Relaxed point defects in LiSiInTeSe3 (P1)

Each is one defect in a periodic cell, named by the atoms that it adds and removes. Nearby atoms may have rearranged, and its site needn't be the most stable one. Unless it was free, the lattice is the bulk crystal's, which may come from another functional.

Te in place of one Li atom (In7Li6Se21Si7Te8, charge -3), relaxed in r2SCAN+rVV10:
49
Lattice="-8.758 2.939 -5.4536 -0.3063 -0.0171 10.901 5.9544 11.5457 -0.0038" pbc="T T T"
Te -6.946 4.386 -4.061
Se -4.463 7.428 -4.077
In -2.938 5.919 -2.612
In -2.921 11.749 -2.464
Se -1.406 7.522 -1.236
Se -4.214 9.807 -1.159
Se 1.522 9.829 -1.228
Se -1.336 13.447 -1.243
Se -4.46 4.377 -1.131
Li -0.064 5.606 -0.188
Si -2.829 3.163 -0.055
Te 4.788 11.059 0.003
Li 0.073 11.563 -0.045
Si -8.725 3.117 0.082
Li -6.026 5.975 0.153
Si -2.768 8.73 0.16
Si 3.161 9.035 0.252
Te -3.746 1.266 1.346
Te 1.644 7.079 1.286
Se -1.694 4.522 1.433
Se -1.632 10.251 1.443
Se -7.562 4.464 1.502
Te -4.09 7.241 1.687
Se 3.475 9.644 2.608
In -5.731 2.851 2.687
In 0.023 3.048 2.756
In 0.041 8.748 2.77
Se -1.392 1.403 4.234
Se -4.418 4.665 4.241
Se 1.435 4.748 4.199
Se -1.463 7.149 4.19
Se -1.421 13.082 4.223
Se -4.548 10.591 4.295
Se 1.239 10.495 4.35
Li 2.895 8.657 5.118
Li -3.133 8.766 5.375
Si -5.875 5.91 5.478
Si 0.032 6.036 5.48
Li -3.091 2.892 5.595
Si -0.111 11.851 5.588
Se 1.273 7.457 6.786
Te 4.62 10.075 6.79
Se -4.72 1.509 7.013
Te -1.203 4.465 6.985
Te -1.433 10.243 6.979
In 2.798 6.005 8.352
In 2.941 11.549 8.536
Se -1.791 2.412 9.229
Se 1.44 4.104 9.554

Te in place of one Li atom (In7Li6Se21Si7Te8, charge +2, atomic moments summing to 0.6 μB), relaxed in r2SCAN+rVV10:
49
Lattice="-8.758 2.939 -5.4536 -0.3063 -0.0171 10.901 5.9544 11.5457 -0.0038" pbc="T T T"
Te -6.965 4.351 -3.902
Se -4.576 7.369 -3.922
In -2.828 5.959 -2.571
In -2.829 11.706 -2.54
Se -1.608 2.148 -1.34
Se -4.413 4.326 -1.237
Se -1.387 7.636 -1.188
Se -4.276 9.995 -1.189
Se 1.635 9.96 -1.199
Se -1.396 13.449 -1.203
Li -5.964 5.967 0.023
Li -0.01 11.59 -0.001
Si -8.764 3.108 0.134
Li -0.007 5.819 0.065
Si -2.815 8.848 0.136
Si 3.099 8.782 0.088
Si -3.012 3.179 0.156
Se -7.606 4.584 1.448
Se -1.772 4.548 1.508
Se 4.228 10.224 1.504
Se -1.643 10.29 1.481
Te -4.104 1.436 1.553
Te 1.888 7.224 1.61
Te -4.103 7.263 1.589
In -5.93 3.109 2.775
In -0.237 3.033 2.948
In -0.035 8.793 2.883
Se -1.202 12.646 4.119
Se -4.517 4.733 4.241
Se 1.362 4.706 4.154
Se -1.495 7.096 4.23
Se -4.522 10.521 4.226
Se -1.547 1.211 4.257
Se 1.523 10.399 4.287
Te -8.805 3.137 4.936
Li -3.146 2.885 5.481
Si -0.034 5.935 5.529
Si -5.934 5.987 5.498
Li -3.161 8.688 5.486
Li 2.894 8.611 5.575
Si 0.142 11.573 5.661
Se 1.126 7.345 6.912
Se -4.815 1.601 6.966
Te -1.308 4.341 6.974
Te -1.277 10.072 7.056
Te 4.748 10.143 7.155
In 2.753 5.89 8.315
In 2.733 11.658 8.348
Se 1.308 4.152 9.686

Te in place of one Li atom (In7Li6Se21Si7Te8, charge -2, atomic moments summing to 0.6 μB), loosely relaxed in r2SCAN+rVV10:
49
Lattice="-8.758 2.939 -5.4536 -0.3063 -0.0171 10.901 5.9544 11.5457 -0.0038" pbc="T T T"
Se -4.456 7.447 -4.083
Te -6.919 4.371 -4.035
In -2.908 5.948 -2.637
In -2.819 11.637 -2.431
Se -4.405 4.333 -1.207
Se -1.414 7.574 -1.236
Se 1.483 9.856 -1.231
Se -1.348 13.425 -1.206
Se -4.256 9.84 -1.139
Li -0.031 5.689 -0.155
Si -2.818 3.146 -0.059
Li 0.04 11.576 0.032
Si -8.749 3.118 0.092
Li -5.988 5.933 0.08
Te 4.715 11.194 0.109
Si -2.799 8.74 0.172
Si 3.136 9.008 0.173
Te 1.707 7.125 1.347
Te -3.85 1.348 1.403
Se -1.656 4.505 1.394
Se -7.57 4.501 1.468
Se -1.665 10.243 1.481
Te -4.092 7.209 1.673
Se 3.687 9.755 2.433
In -5.811 2.922 2.72
In 0.015 3.011 2.76
In 0.018 8.741 2.797
Se -1.424 1.369 4.224
Se -4.444 4.685 4.23
Se 1.43 4.73 4.182
Se -1.464 7.112 4.2
Se -1.424 13.027 4.22
Se 1.315 10.489 4.283
Se -4.538 10.624 4.254
Li 2.905 8.703 5.258
Li -3.132 8.765 5.357
Li -3.1 2.905 5.542
Si -5.889 5.922 5.495
Si 0.032 5.989 5.49
Si -0.076 11.8 5.538
Se 1.248 7.41 6.82
Se -4.756 1.541 6.95
Te 4.645 10.104 6.91
Te -1.356 10.169 6.945
Te -1.225 4.421 6.987
In 2.808 5.969 8.351
In 2.795 11.577 8.454
Se -1.759 2.255 9.262
Se 1.416 4.126 9.592

Te in place of one Si atom (In7Li7Se21Si6Te8, charge +2), loosely relaxed in r2SCAN+rVV10:
49
Lattice="-8.758 2.939 -5.4536 -0.3063 -0.0171 10.901 5.9544 11.5457 -0.0038" pbc="T T T"
Se -4.418 7.487 -3.698
Te -6.965 4.06 -3.409
In -2.889 11.664 -2.699
In -2.775 5.989 -2.333
Se -1.529 13.557 -1.358
Se -4.261 9.943 -1.274
Se 1.645 9.914 -1.258
Se -4.204 4.17 -1.184
Se -1.301 7.715 -1.126
Li 0.087 11.582 -0.075
Li -5.879 5.809 0.023
Li -0.002 5.846 0.021
Li -0.019 0.017 0.119
Si -2.756 2.997 0.13
Si 3.076 8.778 0.095
Si -2.797 8.898 0.14
Se -1.635 10.362 1.449
Se -1.6 4.437 1.481
Se -7.588 4.488 1.452
Se 4.218 10.226 1.454
Te -4.066 1.41 1.565
Te 1.835 7.187 1.589
Te -4.089 7.295 1.588
In -6.023 2.923 2.829
In -0.065 8.813 2.836
In -0.128 2.963 3.034
Se 1.377 10.572 4.147
Se -4.517 4.671 4.207
Se 1.451 4.689 4.237
Se -1.492 7.024 4.187
Se -4.575 10.446 4.242
Se -1.516 12.886 4.302
Se -1.64 1.361 4.413
Li 2.959 8.823 5.206
Si 0.13 6.088 5.46
Li -3.127 8.66 5.466
Si -0.114 0.179 5.607
Li -3.271 2.881 5.638
Te -6.156 6.023 5.627
Si -0.029 11.692 5.555
Se 1.269 7.61 6.676
Se -4.844 1.527 7.01
Te 4.696 10.019 7.019
Te -1.274 10.07 7.007
Te -1.06 4.521 7.135
In 2.714 6.034 8.12
In 2.823 11.608 8.337
Se 0.816 4.378 9.041
Se -1.65 1.784 9.677

Te in place of one In atom (In6Li7Se21Si7Te8, charge +3), loosely relaxed in r2SCAN+rVV10:
49
Lattice="-8.758 2.939 -5.4536 -0.3063 -0.0171 10.901 5.9544 11.5457 -0.0038" pbc="T T T"
Li -8.67 2.964 -5.122
Se -4.401 7.626 -4.085
Te -6.663 4.47 -3.678
In -2.931 11.707 -2.661
Te -3.043 6.026 -2.535
Se -1.43 7.676 -1.364
Se 1.662 9.941 -1.262
Se -4.354 9.975 -1.288
Se -1.533 13.462 -1.303
Se -4.579 3.27 -0.541
Li -0.152 11.482 -0.304
Li -0.019 5.723 -0.048
Li -5.972 5.722 0.065
Si 3.117 8.791 0.056
Si -2.919 8.862 0.06
Si -2.524 2.837 0.258
Se -1.628 10.23 1.332
Te -4.446 1.5 1.486
Se -7.761 4.559 1.465
Te -4.06 7.179 1.5
Te 1.806 7.166 1.466
Se 4.151 10.251 1.484
Se -1.635 4.433 1.553
In -5.915 8.849 2.797
In 0.023 8.828 2.816
In 0.066 3.037 2.981
In -6.197 3.212 3.076
Se 1.395 10.745 4.03
Se -1.536 1.396 4.22
Se -4.488 4.819 4.229
Se -1.431 7.1 4.186
Se -4.482 10.552 4.175
Se -1.573 12.946 4.348
Se 1.447 4.744 4.374
Li 2.812 8.804 5.329
Li -2.935 8.855 5.321
Si -0.135 0.143 5.535
Li -3.13 2.971 5.467
Si 0.005 11.822 5.547
Si -5.92 6.017 5.554
Si 0.047 6.069 5.566
Se -4.724 1.645 6.928
Se 1.191 7.462 6.938
Te 4.661 10.031 6.975
Te -1.222 10.187 7.001
Te -1.326 4.487 7.106
In 2.818 11.625 8.297
Se -1.533 1.687 9.737
Se 1.39 4.189 9.664

Te in place of one In atom (In6Li7Se21Si7Te8, charge +1), loosely relaxed in r2SCAN+rVV10:
49
Lattice="-8.758 2.939 -5.4536 -0.3063 -0.0171 10.901 5.9544 11.5457 -0.0038" pbc="T T T"
Li -2.789 14.468 -5.381
Se -4.585 7.579 -4.19
Te -6.88 4.43 -3.869
In -2.861 11.744 -2.597
Te -2.974 6.098 -2.471
Se -1.383 1.771 -1.184
Se -4.319 3.982 -1.179
Se -1.213 7.737 -1.159
Se -4.242 9.966 -1.234
Se 1.628 9.962 -1.202
Se -1.429 13.47 -1.238
Li 0.021 5.728 0.013
Li -5.916 5.781 0.008
Li -0.014 11.626 -0.015
Si -8.816 3.113 0.105
Si 3.092 8.797 0.105
Si -2.779 8.889 0.135
Si -2.804 2.941 0.162
Se -1.695 4.47 1.457
Se -7.659 4.566 1.461
Te -4.05 7.238 1.531
Se 4.223 10.242 1.48
Se -1.644 10.314 1.503
Te -4.157 1.421 1.615
Te 1.813 7.183 1.556
In -0.057 3.03 2.877
In -6.03 3.07 2.87
In -0.02 8.799 2.888
Se -4.542 4.773 4.207
Se -1.483 7.062 4.234
Se -4.54 10.569 4.182
Se -1.464 12.869 4.241
Se -1.515 1.354 4.256
Se 1.38 4.7 4.319
Se 1.432 10.489 4.253
Li -3.066 8.795 5.362
Li -3.191 2.936 5.475
Si -6.012 5.984 5.469
Li 2.853 8.667 5.453
Si -0.009 5.987 5.586
Si 0.002 11.718 5.557
Se -4.808 1.597 6.942
Se 1.154 7.4 6.94
Te -1.286 10.134 7.009
Te 4.676 10.089 7.007
Te -1.339 4.402 7.112
In 2.805 5.889 8.282
In 2.774 11.642 8.322
Se 1.3 4.161 9.572

Te in place of one In atom (In6Li7Se21Si7Te8, charge +2, atomic moments summing to 0.6 μB), loosely relaxed in r2SCAN+rVV10:
49
Lattice="-8.758 2.939 -5.4536 -0.3063 -0.0171 10.901 5.9544 11.5457 -0.0038" pbc="T T T"
Li -8.667 2.931 -5.148
Se -4.649 7.727 -4.1
Te -6.721 4.461 -3.734
Te -2.852 6.126 -2.687
In -2.932 11.684 -2.655
Se -4.334 9.963 -1.262
Se 1.642 9.97 -1.253
Se -1.519 13.432 -1.303
Se -1.335 7.72 -1.239
Se -4.528 3.336 -0.594
Li -0.171 11.468 -0.236
Li -0.021 5.715 -0.068
Li -5.914 5.765 0.011
Si 3.092 8.8 0.059
Si -2.89 8.852 0.095
Si -2.494 2.872 0.23
Te -4.429 1.556 1.429
Se -7.691 4.529 1.429
Se -1.685 10.268 1.415
Te -4.067 7.193 1.537
Te 1.761 7.202 1.478
Se 4.151 10.243 1.492
Se -1.617 4.442 1.558
In -0.042 8.82 2.853
In 0.085 3.036 2.987
In -6.149 3.222 3.088
Se 1.403 10.689 4.062
Se -1.524 1.397 4.227
Se -1.454 7.064 4.23
Se -4.509 10.579 4.166
Se -4.495 4.841 4.277
Se 1.493 4.773 4.303
Se -1.545 12.928 4.31
Li 2.806 8.756 5.347
Li -3.071 8.775 5.37
Si -0.113 0.136 5.524
Li -3.098 3 5.514
Si 0.001 11.783 5.538
Si 0.051 5.995 5.571
Si -5.972 6.075 5.558
Se -4.743 1.625 6.917
Se 1.187 7.436 6.919
Te 4.652 10.053 6.975
Te -1.255 10.154 6.976
Te -1.185 4.368 7.119
In 2.811 5.905 8.277
In 2.807 11.639 8.303
Se 1.326 4.148 9.59
Se -1.517 1.68 9.728

Li in place of one Se atom (In7Li8Se20Si7Te7, charge +1), relaxed in r2SCAN+rVV10:
49
Lattice="-8.758 2.939 -5.4536 -0.3063 -0.0171 10.901 5.9544 11.5457 -0.0038" pbc="T T T"
Se -4.33 7.43 -4.031
Te -6.87 4.477 -3.857
In -2.817 5.903 -2.527
In -2.842 11.361 -2.192
Li -5.402 8.672 -2.02
Se -1.337 7.704 -1.333
Se -1.419 13.424 -1.291
Se -4.297 4.194 -1.22
Se -1.371 1.799 -1.137
Se 1.761 9.951 -1.1
Si -2.691 9.249 -0.271
Li 0.152 11.745 -0.068
Li -5.984 5.716 0.043
Li -0.01 5.814 -0.035
Si -8.771 3.056 0.085
Si -2.834 3.057 0.114
Si 3.2 8.767 0.223
Li 5.894 11.524 0.283
Te -4.135 7.649 1.08
Se -1.532 10.432 1.318
Se -1.701 4.55 1.435
Se -7.66 4.475 1.505
Te -4.077 1.489 1.615
Te 1.773 7.199 1.616
Se 4.331 9.999 1.776
In -0.158 2.987 2.813
In -0.102 8.882 2.85
In -5.994 3.056 2.922
Se -4.515 4.841 4.189
Se -1.511 7.105 4.176
Se 1.301 10.658 4.164
Se -1.515 1.283 4.262
Se 1.279 4.587 4.34
Se -4.449 10.536 4.285
Se -1.537 12.978 4.329
Li -3.141 2.968 5.46
Si -5.948 6.028 5.52
Li -2.977 8.784 5.481
Li 2.577 9.012 5.503
Si -0.079 5.984 5.57
Si -0.072 11.811 5.613
Se 1.132 7.414 6.875
Se -4.753 1.618 6.966
Te -1.277 4.343 7.034
Te 4.663 10.023 6.959
Te -1.187 10.126 7.082
In 2.849 6.002 8.26
In 2.836 11.643 8.34
Se 1.413 4.266 9.62

Li in place of one Se atom (In7Li8Se20Si7Te7, charge +3), relaxed in r2SCAN+rVV10:
49
Lattice="-8.758 2.939 -5.4536 -0.3063 -0.0171 10.901 5.9544 11.5457 -0.0038" pbc="T T T"
Se -4.559 7.364 -3.974
Te -6.951 4.346 -3.913
In -3.302 5.347 -3.003
In -2.854 11.855 -2.551
Se -4.242 9.927 -1.288
Se -1.426 1.885 -1.216
Se -1.368 13.48 -1.22
Se -4.44 4.122 -1.071
Se 1.669 10.128 -1.097
Li 5.906 11.558 -0.013
Li 0.073 11.819 0.011
Si -8.772 3.097 0.134
Li -5.969 5.907 0.065
Si -2.86 3.006 0.164
Si 3.099 8.848 0.164
Li 0.221 5.391 0.315
Si -3.184 9.292 0.54
Se -7.624 4.536 1.489
Se -1.741 4.475 1.525
Se -1.497 10.343 1.459
Se 4.222 10.302 1.511
Te 1.806 7.227 1.563
Te -4.093 1.446 1.685
Te -4.014 7.29 1.667
In -0.098 2.947 2.893
In -6.022 3.035 2.888
In -0.047 8.727 3.008
Se -1.51 1.225 4.248
Se 1.378 4.679 4.204
Se -4.542 4.758 4.225
Se 1.392 10.504 4.241
Se -4.596 10.564 4.23
Se -1.503 12.847 4.234
Se -1.551 7.017 4.257
Li -3.158 2.819 5.397
Li -3.265 8.625 5.377
Li 2.887 8.764 5.387
Si -6.023 5.922 5.516
Si -0.065 5.852 5.513
Si -0.041 11.71 5.548
Se 1.268 7.275 6.769
Se -4.866 1.575 6.948
Te -1.519 10.137 6.886
Te 4.691 10.08 7.04
Te -1.234 4.248 7.086
In 2.82 11.715 8.269
In 2.722 5.87 8.421
Li -0.017 8.56 8.471
Se 1.281 4.084 9.605

Li in place of one Se atom (In7Li8Se20Si7Te7, charge -1), relaxed in r2SCAN+rVV10:
49
Lattice="-8.758 2.939 -5.4536 -0.3063 -0.0171 10.901 5.9544 11.5457 -0.0038" pbc="T T T"
Se -4.291 7.387 -3.972
Te -6.867 4.391 -3.837
In -2.695 5.869 -2.514
In -3.399 11.689 -2.128
Li -5.064 9.059 -1.974
Se 1.633 9.932 -1.284
Se -1.426 13.506 -1.289
Se -4.273 4.237 -1.194
Se -1.325 7.499 -1.1
Si -3.072 8.744 -0.106
Li -0.074 11.611 -0.132
Si -2.834 3.036 0.105
Si -8.706 3.096 0.128
Si 3.184 8.966 0.086
Li -5.88 5.799 0.18
Li 0.07 5.811 0.175
Se -1.797 10.236 1.236
Se 4.352 10.429 1.293
Se -1.655 4.447 1.502
Te -4.106 1.425 1.558
Se -7.614 4.515 1.569
Te 1.885 7.403 1.632
Te -4.028 7.15 1.719
In -0.171 8.957 2.783
In -5.953 3.014 2.909
In -0.04 2.969 2.893
In -5.889 8.828 2.862
Se -1.393 7.103 4.211
Se 1.245 10.632 4.218
Se -1.469 1.332 4.324
Se -4.515 4.731 4.325
Se 1.492 4.658 4.263
Se -4.505 10.549 4.263
Se -1.518 12.932 4.269
Li 2.867 8.929 5.225
Li -3.083 2.946 5.547
Si 0.104 6.007 5.534
Li -2.976 8.817 5.496
Si -5.928 5.988 5.614
Si -0.143 11.753 5.672
Se 1.385 7.423 6.768
Se -4.784 1.626 6.934
Te -1.129 4.369 6.98
Te 4.662 10.075 6.972
Te -1.434 10.293 7.213
In 2.777 11.648 8.302
Se -1.724 1.894 9.605
Se 1.388 4.253 9.784
Li -0.254 0.135 10.839

Li in place of one Se atom (In7Li8Se20Si7Te7, charge +2, atomic moments summing to 0.6 μB), loosely relaxed in r2SCAN+rVV10:
49
Lattice="-8.758 2.939 -5.4536 -0.3063 -0.0171 10.901 5.9544 11.5457 -0.0038" pbc="T T T"
Li -2.821 14.454 -5.189
Se -4.353 7.432 -4.04
Te -6.874 4.482 -3.854
In -2.839 5.904 -2.546
In -2.886 11.437 -2.108
Li -5.422 8.64 -2.018
Se -1.365 7.804 -1.39
Se -1.386 13.451 -1.281
Se -4.287 4.192 -1.212
Se -1.341 1.82 -1.122
Se 1.766 9.979 -1.109
Si -2.683 9.337 -0.257
Li 0.004 5.818 -0.083
Li 0.184 11.764 -0.049
Si -8.747 3.06 0.112
Si -2.814 3.07 0.131
Li -6.001 5.696 0.056
Si 3.195 8.773 0.216
Te -4.194 7.745 0.992
Se -1.509 10.478 1.342
Se -1.694 4.58 1.433
Te -4.031 1.477 1.64
Se -7.651 4.451 1.565
Te 1.778 7.188 1.584
Se 4.354 10.014 1.748
In -0.17 2.996 2.818
In -0.08 8.874 2.822
In -5.982 3.003 2.958
Se -1.515 7.089 4.106
Se -4.52 4.804 4.21
Se 1.384 10.598 4.16
Se -1.501 1.282 4.291
Se -4.445 10.577 4.253
Se 1.26 4.588 4.363
Se -1.506 12.857 4.373
Li -3.056 8.685 5.363
Li -3.163 2.94 5.493
Si -5.955 6.02 5.511
Si -0.12 5.994 5.551
Li 2.595 8.955 5.566
Si 0.038 11.736 5.619
Se 1.038 7.469 6.886
Se -4.772 1.579 7.021
Te -1.277 4.346 7.041
Te 4.689 10.016 6.982
Te -1.345 10.075 7.012
In 2.811 6.06 8.26
In 2.888 11.66 8.37
Se 1.425 4.264 9.584

Li in place of one Te atom (In7Li8Se21Si7Te6, charge +1), relaxed in r2SCAN+rVV10:
49
Lattice="-8.758 2.939 -5.4536 -0.3063 -0.0171 10.901 5.9544 11.5457 -0.0038" pbc="T T T"
Si -6.271 6.295 -4.913
Se -4.62 7.547 -3.904
Li -5.701 3.097 -3.078
In -2.905 5.98 -2.735
In -2.859 11.689 -2.602
Se -1.493 7.692 -1.321
Se -1.218 13.329 -1.278
Se -4.332 4.34 -1.211
Se -4.334 10.051 -1.197
Se 1.676 10.055 -1.217
Se -1.443 1.886 -1.142
Si -8.566 3.194 -0.07
Li -0.091 5.946 -0.134
Li -5.949 5.997 0.026
Si -2.889 8.841 0.083
Si 3.092 8.841 0.104
Si -2.864 3.149 0.151
Li 0.109 11.609 0.161
Se -7.578 4.625 1.437
Se -1.633 4.582 1.417
Se -1.692 10.261 1.416
Te 1.785 7.231 1.498
Se 4.232 10.261 1.521
Te -4.141 7.268 1.62
Te -4.132 1.681 1.781
In 0.481 3.243 2.369
In -0.132 8.736 2.821
In -6.217 3.106 3.042
Se -0.947 1.43 3.805
Se 1.376 10.427 4.12
Se 1.492 4.858 4.217
Se -1.548 7.058 4.233
Se -4.545 10.606 4.186
Se -1.582 12.71 4.222
Li -2.9 2.802 4.918
Se -5.662 4.276 5.403
Li -3.188 8.736 5.43
Si -0.044 5.925 5.517
Li 2.765 8.695 5.467
Si -0.029 11.6 5.472
Se -4.503 1.432 6.617
Te -1.426 4.292 6.841
Te 4.793 10.2 6.798
Se 1.063 7.372 6.923
Te -1.263 10.084 7.031
In 2.735 5.955 8.323
In 2.919 11.618 8.303
Se 1.182 4.273 9.614
Li 5.516 11.406 10.846

Li in place of one Te atom (In7Li8Se21Si7Te6, charge +3), relaxed in r2SCAN+rVV10:
49
Lattice="-8.758 2.939 -5.4536 -0.3063 -0.0171 10.901 5.9544 11.5457 -0.0038" pbc="T T T"
Se -4.483 7.55 -4.032
Li -5.84 2.987 -2.706
In -2.771 6.071 -2.665
In -2.967 11.588 -2.637
Se -1.49 1.887 -1.275
Se -4.33 4.444 -1.278
Se -1.346 7.701 -1.246
Se -4.346 9.873 -1.214
Se 1.571 9.953 -1.179
Se -1.494 13.316 -1.222
Li 0.152 5.811 -0.188
Si -2.94 3.101 0.01
Li 5.658 11.489 -0.021
Si -8.804 3.119 0.071
Li -5.988 5.926 0.075
Si -2.811 8.818 0.109
Si 3.042 8.812 0.131
Li -0.034 11.557 0.071
Se -1.696 4.623 1.208
Se -7.668 4.564 1.431
Te -4.138 1.547 1.546
Te 1.817 7.152 1.546
Se -1.734 10.274 1.494
Te -4.112 7.252 1.605
Se 4.15 10.224 1.566
In -6.132 3.001 2.815
In -0.088 8.744 2.785
In -0.643 3.544 3.267
Se -1.511 1.271 4.096
Se 1.312 10.544 4.086
Se 1.412 4.754 4.205
Se -1.501 7.01 4.206
Se -4.513 10.675 4.219
Se -1.583 12.935 4.309
Se -4.779 4.344 4.722
Si -5.489 6.364 5.124
Li -3.054 8.83 5.307
Li 2.823 8.764 5.261
Si -0.102 11.659 5.479
Si 0.043 6.038 5.566
Li -2.899 2.727 5.694
Se 1.164 7.548 6.839
Se 1.231 13.003 6.816
Te 4.653 10.088 6.925
Te -1.292 10.08 7.01
Te -1.174 4.421 7.068
In 2.887 6.146 8.143
In 2.768 11.545 8.362
Se 1.537 4.161 9.427

Li in place of one Te atom (In7Li8Se21Si7Te6, charge -1), relaxed in r2SCAN+rVV10:
49
Lattice="-8.758 2.939 -5.4536 -0.3063 -0.0171 10.901 5.9544 11.5457 -0.0038" pbc="T T T"
Se -4.489 7.36 -4.045
Li -6.114 3.662 -3.198
In -2.805 6.074 -2.623
In -2.923 11.746 -2.605
Se 1.638 9.989 -1.261
Se -1.453 13.512 -1.316
Se -1.472 1.925 -1.217
Se -4.344 4.402 -1.247
Se -1.373 7.704 -1.165
Se -4.316 10.035 -1.207
Li -0.053 11.625 -0.124
Li -0.042 5.691 0.027
Li -6.025 5.999 0.014
Si -2.929 3.137 0.093
Si 3.075 8.819 0.084
Si -2.847 8.897 0.125
Li -0.103 0.288 0.243
Te -4.241 1.48 1.447
Se -7.646 4.54 1.43
Se -1.632 10.335 1.445
Se -1.719 4.419 1.479
Se 4.19 10.276 1.474
Te 1.824 7.227 1.566
Te -4.095 7.295 1.599
In 0.202 2.598 2.458
In -5.95 3.157 2.864
In -0.055 8.812 2.873
Se -4.391 4.83 4.045
Se 1.306 4.666 4.109
Se -4.575 10.525 4.215
Se 1.334 10.609 4.222
Se -1.578 1.315 4.257
Se -1.476 7.123 4.259
Se -1.5 13.177 4.436
Li -3.068 3.054 5.349
Si -0.119 0.218 5.521
Si 0.011 5.887 5.499
Li -3.169 8.703 5.455
Li 2.78 8.729 5.498
Si -0.067 11.817 5.57
Si -5.923 5.585 5.702
Se -4.736 1.656 6.893
Se 1.156 7.303 6.918
Te -1.286 4.366 7.033
Te 4.699 10.085 7.02
Te -1.305 10.185 7.006
In 2.828 11.675 8.325
In 2.675 5.77 8.436
Se 1.368 4.003 9.853

Li in place of one Te atom (In7Li8Se21Si7Te6, charge +2, atomic moments summing to 0.5 μB), loosely relaxed in r2SCAN+rVV10:
49
Lattice="-8.758 2.939 -5.4536 -0.3063 -0.0171 10.901 5.9544 11.5457 -0.0038" pbc="T T T"
Se -4.57 7.517 -3.961
Li -5.812 3.172 -2.947
In -2.803 6.096 -2.719
In -2.91 11.633 -2.63
Se -4.303 4.424 -1.277
Se -1.41 13.411 -1.289
Se -1.471 1.876 -1.248
Se -1.335 7.65 -1.239
Se -4.3 9.913 -1.226
Se 1.602 9.953 -1.171
Li 0.159 5.794 -0.146
Li 5.72 11.425 -0.086
Si -2.934 3.09 0.03
Li 0.004 11.616 0.024
Si -8.74 3.124 0.09
Li -5.959 5.917 0.098
Si -2.788 8.818 0.085
Si 3.072 8.8 0.133
Se -1.689 4.6 1.249
Se -1.68 10.287 1.433
Se -7.633 4.557 1.485
Se 4.191 10.236 1.542
Te -4.146 1.573 1.6
Te 1.832 7.168 1.565
Te -4.114 7.299 1.61
In -0.081 8.76 2.78
In -6.114 3.024 2.966
In -0.592 3.469 3.256
Se 1.346 10.518 4.099
Se -1.499 1.251 4.151
Se 1.421 4.736 4.195
Se -1.505 7.04 4.189
Se -4.523 10.632 4.211
Se -1.587 12.792 4.274
Si -5.248 6.517 4.892
Se -5.324 4.253 5.165
Li 2.859 8.753 5.264
Li -3.161 8.764 5.422
Li -3.129 2.88 5.49
Si 0.023 6.025 5.532
Si -0.085 11.601 5.5
Se 1.164 7.546 6.775
Se 1.257 12.936 6.834
Te 4.711 10.069 6.925
Te -1.259 4.4 6.962
Te -1.296 10.046 7.033
In 2.787 6.111 8.173
In 2.822 11.527 8.369
Se 1.501 4.231 9.469

Li in place of one In atom (In6Li8Se21Si7Te7, charge -1, atomic moments summing to 0.6 μB), relaxed in r2SCAN+rVV10:
49
Lattice="-8.758 2.939 -5.4536 -0.3063 -0.0171 10.901 5.9544 11.5457 -0.0038" pbc="T T T"
Se -4.405 7.366 -4.101
Te -6.929 4.415 -3.916
In -2.848 11.685 -2.558
Li -3.067 6.177 -2.267
Se -4.249 4.195 -1.294
Se -1.419 1.844 -1.21
Se -1.406 7.711 -1.23
Se -4.276 10.022 -1.153
Se 1.648 9.952 -1.188
Se -1.402 13.425 -1.22
Li -0.082 5.855 -0.091
Li -0.009 0.026 0.029
Li -5.851 5.73 -0.018
Si -8.792 3.097 0.098
Si -2.897 3.09 0.066
Si -2.751 8.85 0.114
Si 3.12 8.78 0.111
Li -0.012 11.591 0.068
Se -1.677 4.497 1.434
Se -7.651 4.543 1.458
Se 4.281 10.216 1.473
Te -4.107 1.47 1.582
Te 1.865 7.145 1.557
Te -4.076 7.255 1.559
Se -1.673 10.287 1.565
In -0.063 3.037 2.847
In -6.009 3.053 2.853
In -0.006 8.76 2.853
Se -1.491 1.315 4.233
Se -4.562 4.74 4.212
Se -1.444 7.033 4.221
Se 1.421 10.485 4.236
Se -4.511 10.55 4.202
Se -1.469 12.874 4.246
Se 1.422 4.662 4.277
Li -3.097 8.678 5.412
Li -3.131 2.942 5.496
Si -5.966 6.012 5.524
Li 2.839 8.694 5.469
Si 0.016 5.91 5.578
Si -0.01 11.7 5.555
Se -4.812 1.589 6.929
Se 1.192 7.364 6.903
Te -1.269 10.094 7.015
Te 4.659 10.109 7.017
Te -1.524 4.592 7.061
In 2.802 5.877 8.314
In 2.77 11.672 8.351
Se 1.292 4.182 9.613

Si in place of one Se atom (In7Li7Se20Si8Te7, charge -2), loosely relaxed in r2SCAN+rVV10:
49
Lattice="-8.758 2.939 -5.4536 -0.3063 -0.0171 10.901 5.9544 11.5457 -0.0038" pbc="T T T"
Se -4.527 7.38 -4.045
Te -6.951 4.375 -3.907
In -2.936 11.484 -2.464
In -2.781 6.132 -2.446
Se -4.263 4.194 -1.317
Se -1.469 13.359 -1.266
Se -1.389 1.843 -1.228
Si -1.282 7.812 -1.24
Se 1.749 9.991 -1.157
Se -4.494 10.052 -0.962
Li -5.857 5.866 -0.121
Li 0.133 5.892 -0.107
Si -8.792 3.108 0.038
Si -2.823 3.098 0.044
Li -0.029 11.592 0.043
Si 3.195 8.786 0.121
Si -2.827 8.884 0.104
Se -7.584 4.593 1.287
Se -1.608 4.555 1.349
Te -4.083 1.515 1.529
Se 4.422 10.16 1.465
Te -4.071 7.212 1.561
Te 1.896 7.22 1.579
Se -1.718 10.338 1.555
In -0.07 3.047 2.826
In -6.025 3.106 2.786
In 0.019 8.877 2.829
In -5.935 8.785 2.854
Se -1.509 1.316 4.177
Se -4.54 4.737 4.214
Se 1.385 4.752 4.18
Se -1.435 7.171 4.225
Se -4.466 10.488 4.227
Se 1.393 10.575 4.214
Se -1.456 12.993 4.165
Li -9.043 2.925 5.417
Li -3.244 2.864 5.483
Si -5.977 5.949 5.521
Si -0.041 5.934 5.54
Li 2.723 8.864 5.524
Li -3.069 8.693 5.593
Si -0.273 11.55 5.603
Te -1.388 4.38 6.935
Se 1.185 7.329 6.906
Se 1.054 13.066 6.905
Te 4.66 10.169 7.009
Te -1.375 9.549 7.666
In 2.748 11.739 8.292
Se 1.319 4.141 9.621
